Relaxed structures: P63/mmc Os(0001) on P-3m1 Mg3Sb2(10-11)

12 cells of Os(0001) on 2 of Mg3Sb2(10-11), with [1-100] along [1-210]; the film is strained by +0.4% and −3.5% in the plane and +0.9% along its normal. The learned potential PET-MAD placed the film on the substrate, for up to three pairs of terminations. DFT then relaxed up to 6 Å on each side of the interface, with the rest of the substrate held and the rest of the film rigid, and the same atoms of each slab alone.

The interface (Mg42Os72Sb28), relaxed in r2SCAN+rVV10:
142
Lattice="4.5591 0 0 0 16.4286 0 0 0 48" pbc="T T F"
Mg 4.556 1.534 6.532
Mg 2.276 9.749 6.532
Sb 2.276 3.074 6.901
Sb 4.556 11.288 6.901
Sb 2.277 7.112 7.543
Sb 4.556 15.327 7.543
Mg 4.558 5.121 7.586
Mg 2.279 13.335 7.586
Mg 2.276 0.375 8.381
Mg 4.555 8.589 8.381
Mg 2.282 3.335 9.733
Mg 0.002 11.549 9.733
Sb 4.558 4.881 10.459
Sb 2.278 13.095 10.459
Mg 2.284 6.996 10.666
Mg 0.004 15.21 10.666
Sb 2.28 0.794 11.165
Sb 0 9.008 11.165
Mg 0 2.308 11.835
Mg 2.28 10.523 11.835
Mg 0 5.255 13.222
Mg 2.28 13.469 13.222
Sb 2.28 6.769 13.893
Sb 0 14.983 13.893
Mg 2.28 0.623 14.26
Mg 0 8.838 14.26
Sb 0 2.692 14.627
Sb 2.28 10.906 14.627
Mg 2.28 4.206 15.297
Mg 0 12.42 15.297
Mg 2.28 7.153 16.684
Mg 0 15.367 16.684
Sb 2.28 0.453 17.355
Sb 0 8.667 17.355
Mg 0 2.521 17.722
Mg 2.28 10.735 17.722
Sb 2.28 4.589 18.089
Sb 0 12.804 18.089
Mg 0 6.104 18.76
Mg 2.28 14.318 18.76
Mg 2.28 0.836 20.146
Mg 0 9.05 20.146
Sb 0 2.35 20.817
Sb 2.28 10.565 20.817
Mg 2.28 4.419 21.184
Mg 0 12.633 21.184
Sb 0 6.487 21.551
Sb 2.28 14.701 21.551
Mg 2.28 8.002 22.222
Mg 0 16.216 22.222
Mg 0 2.734 23.609
Mg 2.28 10.948 23.609
Sb 2.279 4.242 24.324
Sb 4.558 12.459 24.331
Mg 0.05 6.338 24.461
Mg 2.232 14.548 24.462
Sb 4.526 0.086 25.049
Sb 2.317 8.301 25.051
Mg 2.24 1.667 25.627
Mg 0.043 9.884 25.632
Mg 2.542 5.073 27.027
Mg 4.299 13.261 27.052
Mg 2.377 8.231 28.239
Mg 4.441 16.418 28.236
Sb 0.28 6.365 28.288
Sb 2.006 14.578 28.284
Sb 2.544 2.097 28.375
Mg 0.285 3.586 28.426
Sb 4.294 10.312 28.376
Mg 1.995 11.8 28.435
Os 3.416 0.841 30.731
Os 1.13 2.206 30.732
Os 3.394 3.581 30.738
Os 1.124 4.964 30.72
Os 3.405 6.318 30.716
Os 1.138 7.676 30.727
Os 3.417 9.053 30.726
Os 1.14 10.414 30.735
Os 3.442 11.79 30.736
Os 1.141 13.188 30.718
Os 3.423 14.534 30.715
Os 1.138 15.892 30.721
Os 4.153 2.209 32.836
Os 1.868 3.582 32.841
Os 4.154 4.948 32.824
Os 1.877 6.32 32.834
Os 4.159 7.682 32.841
Os 1.883 9.047 32.835
Os 4.165 10.424 32.847
Os 1.891 11.796 32.831
Os 4.169 13.168 32.839
Os 1.891 14.531 32.832
Os 4.166 15.901 32.824
Os 1.881 0.838 32.852
Os 3.408 0.837 34.996
Os 1.127 2.21 34.994
Os 3.405 3.582 34.994
Os 1.124 4.948 34.993
Os 3.405 6.314 34.995
Os 1.127 7.686 34.997
Os 3.41 9.056 34.991
Os 1.131 10.425 34.994
Os 3.412 11.794 34.991
Os 1.132 13.162 34.992
Os 3.409 14.532 34.993
Os 1.131 15.897 34.99
Os 1.889 0.84 37.208
Os 4.168 2.209 37.208
Os 1.889 3.579 37.208
Os 4.168 4.948 37.208
Os 1.889 6.317 37.208
Os 4.168 7.686 37.208
Os 1.889 9.055 37.208
Os 4.168 10.424 37.208
Os 1.889 11.793 37.208
Os 4.168 13.162 37.208
Os 1.889 14.531 37.208
Os 4.168 15.9 37.208
Os 3.417 0.841 39.403
Os 1.137 2.21 39.403
Os 3.417 3.579 39.403
Os 1.137 4.949 39.403
Os 3.417 6.317 39.403
Os 1.137 7.687 39.403
Os 3.417 9.056 39.403
Os 1.137 10.425 39.403
Os 3.417 11.794 39.403
Os 1.137 13.163 39.403
Os 3.417 14.532 39.403
Os 1.137 15.901 39.403
Os 1.877 0.842 41.509
Os 4.157 2.211 41.509
Os 1.877 3.58 41.509
Os 4.157 4.949 41.509
Os 1.877 6.318 41.509
Os 4.157 7.687 41.509
Os 1.877 9.057 41.509
Os 4.157 10.426 41.509
Os 1.877 11.795 41.509
Os 4.157 13.164 41.509
Os 1.877 14.533 41.509
Os 4.157 15.902 41.509

The strained slab of P63/mmc Os(0001) alone (Os72), relaxed in r2SCAN+rVV10:
72
Lattice="4.5591 0 0 0 16.4286 0 0 0 24" pbc="T T F"
Os 3.396 0.833 6.609
Os 1.116 2.202 6.609
Os 3.396 3.571 6.609
Os 1.116 4.94 6.609
Os 3.396 6.309 6.609
Os 1.116 7.678 6.609
Os 3.396 9.047 6.609
Os 1.116 10.416 6.609
Os 3.396 11.785 6.609
Os 1.116 13.154 6.609
Os 3.396 14.523 6.609
Os 1.116 15.892 6.609
Os 1.862 0.833 8.704
Os 4.142 2.202 8.704
Os 1.862 3.571 8.704
Os 4.142 4.94 8.704
Os 1.862 6.309 8.704
Os 4.142 7.678 8.704
Os 1.862 9.047 8.704
Os 4.142 10.416 8.704
Os 1.862 11.785 8.704
Os 4.142 13.154 8.704
Os 1.862 14.523 8.704
Os 4.142 15.892 8.704
Os 3.394 0.833 10.872
Os 1.114 2.201 10.872
Os 3.394 3.571 10.872
Os 1.114 4.94 10.872
Os 3.394 6.309 10.872
Os 1.114 7.678 10.872
Os 3.394 9.047 10.872
Os 1.114 10.416 10.872
Os 3.394 11.785 10.872
Os 1.114 13.154 10.872
Os 3.394 14.523 10.872
Os 1.114 15.892 10.872
Os 1.877 0.833 13.085
Os 4.157 2.202 13.085
Os 1.877 3.571 13.085
Os 4.157 4.94 13.085
Os 1.877 6.309 13.085
Os 4.157 7.678 13.085
Os 1.877 9.047 13.085
Os 4.157 10.416 13.085
Os 1.877 11.785 13.085
Os 4.157 13.154 13.085
Os 1.877 14.523 13.085
Os 4.157 15.892 13.085
Os 3.405 0.833 15.28
Os 1.126 2.202 15.28
Os 3.405 3.571 15.28
Os 1.126 4.941 15.28
Os 3.405 6.31 15.28
Os 1.126 7.679 15.28
Os 3.405 9.048 15.28
Os 1.126 10.417 15.28
Os 3.405 11.786 15.28
Os 1.126 13.155 15.28
Os 3.405 14.524 15.28
Os 1.126 15.893 15.28
Os 1.866 0.834 17.386
Os 4.145 2.203 17.386
Os 1.866 3.572 17.386
Os 4.145 4.941 17.386
Os 1.866 6.311 17.386
Os 4.145 7.68 17.386
Os 1.866 9.049 17.386
Os 4.145 10.418 17.386
Os 1.866 11.787 17.386
Os 4.145 13.156 17.386
Os 1.866 14.525 17.386
Os 4.145 15.894 17.386
